Relaxed structures: InAs/Al0.625Ga0.375As0.4375Sb0.5625 on Al0.625Ga0.375As0.4375Sb0.5625(001)

Each layer is strained to the substrate's lattice, and an alloy is one quasirandom cell.

Bulk InAs, strained in its (001) plane (InAs), relaxed in r2SCAN+rVV10:
{"group": "I-4m2", "cell": {"a": 4.195, "c": 6.26}, "sites": [["As", "2d", 0, 0.5, 0.75], ["In", "2a", 0, 0, 0]]}

A superlattice of the two layers (17 Al, 34 As, 7 Ga, 24 In and 14 Sb atoms), relaxed in r2SCAN:
96
Lattice="8.3891 0 0 0 8.3891 0 0 0 36.5446" pbc="T T T"
In 4.165 8.32 0.741
In 0.026 4.206 0.833
In 4.16 4.263 0.755
In 0.021 8.378 0.824
As 6.266 4.211 2.324
As 6.266 8.374 2.319
As 2.116 4.212 2.384
As 2.118 8.373 2.372
In 2.116 2.094 3.917
In 6.267 2.097 3.88
In 6.288 6.293 3.912
In 2.098 6.295 3.953
As 8.377 2.096 5.445
As 4.201 2.096 5.487
As 4.203 6.293 5.494
As 8.377 6.293 5.487
In 8.385 0.011 7.035
In 4.195 4.193 7.05
In 8.385 4.183 7.034
In 4.195 0.001 7.051
As 2.092 0.002 8.607
As 6.294 0.002 8.604
As 2.092 4.192 8.607
As 6.295 4.192 8.604
In 2.096 2.097 10.177
In 6.293 2.096 10.165
In 2.096 6.292 10.174
In 6.292 6.292 10.162
As 4.203 2.095 11.731
As 8.381 2.095 11.732
As 4.202 6.293 11.736
As 8.381 6.292 11.731
In 4.213 0.004 13.301
In 4.214 4.19 13.297
In 8.372 4.194 13.291
In 8.374 8.388 13.295
As 2.095 0.006 14.83
As 2.096 4.186 14.821
As 6.298 0.006 14.894
As 6.297 4.187 14.89
In 2.083 2.1 16.388
In 2.105 6.287 16.362
In 6.307 2.098 16.477
In 6.295 6.29 16.454
As 0.045 2.103 18.042
As 4.153 2.102 17.988
As 0.051 6.285 17.986
As 4.156 6.285 17.983
Ga 4.106 -0.001 19.313
Al 4.102 4.194 19.326
Al 0.121 8.363 19.327
Al 0.108 4.22 19.356
As 2.12 4.217 20.795
Sb 6.284 4.218 20.83
As 2.12 8.368 20.782
Sb 6.286 8.361 20.771
Al 2.114 2.093 22.111
Al 2.182 6.298 22.201
Al 6.298 2.065 22.328
Al 6.177 6.321 22.416
Sb 0.075 2.057 23.795
Sb 4.14 2.082 23.796
Sb 0.046 6.317 23.792
As 4.121 6.324 23.76
Ga 4.164 4.314 25.198
Al 0.01 4.186 25.319
Ga 4.093 8.288 25.29
Ga 0.123 8.378 25.409
Sb 2.137 4.221 26.825
Sb 6.237 4.235 26.821
As 2.146 8.344 26.818
Sb 6.265 8.356 26.813
Ga 2.202 1.992 28.211
Ga 6.163 2.092 28.336
Al 2.116 6.391 28.327
Al 6.286 6.304 28.465
Sb 0.039 2.082 29.731
As 4.128 2.074 29.742
As 0.062 6.317 29.733
As 4.145 6.318 29.746
Ga 4.113 0.001 31.132
Al 4.071 4.201 31.073
Al 0.136 4.319 31.176
Al 0.112 8.274 31.218
As 2.141 4.236 32.615
Sb 6.263 4.239 32.568
Sb 6.266 8.348 32.637
As 2.139 8.353 32.63
Al 2.104 2.102 33.928
Al 6.304 2.118 34.111
Al 2.21 6.292 34.061
Al 6.139 6.273 34.244
Sb 0.06 2.102 35.589
Sb 4.151 2.104 35.578
Sb 0.026 6.287 35.572
As 4.125 6.285 35.622
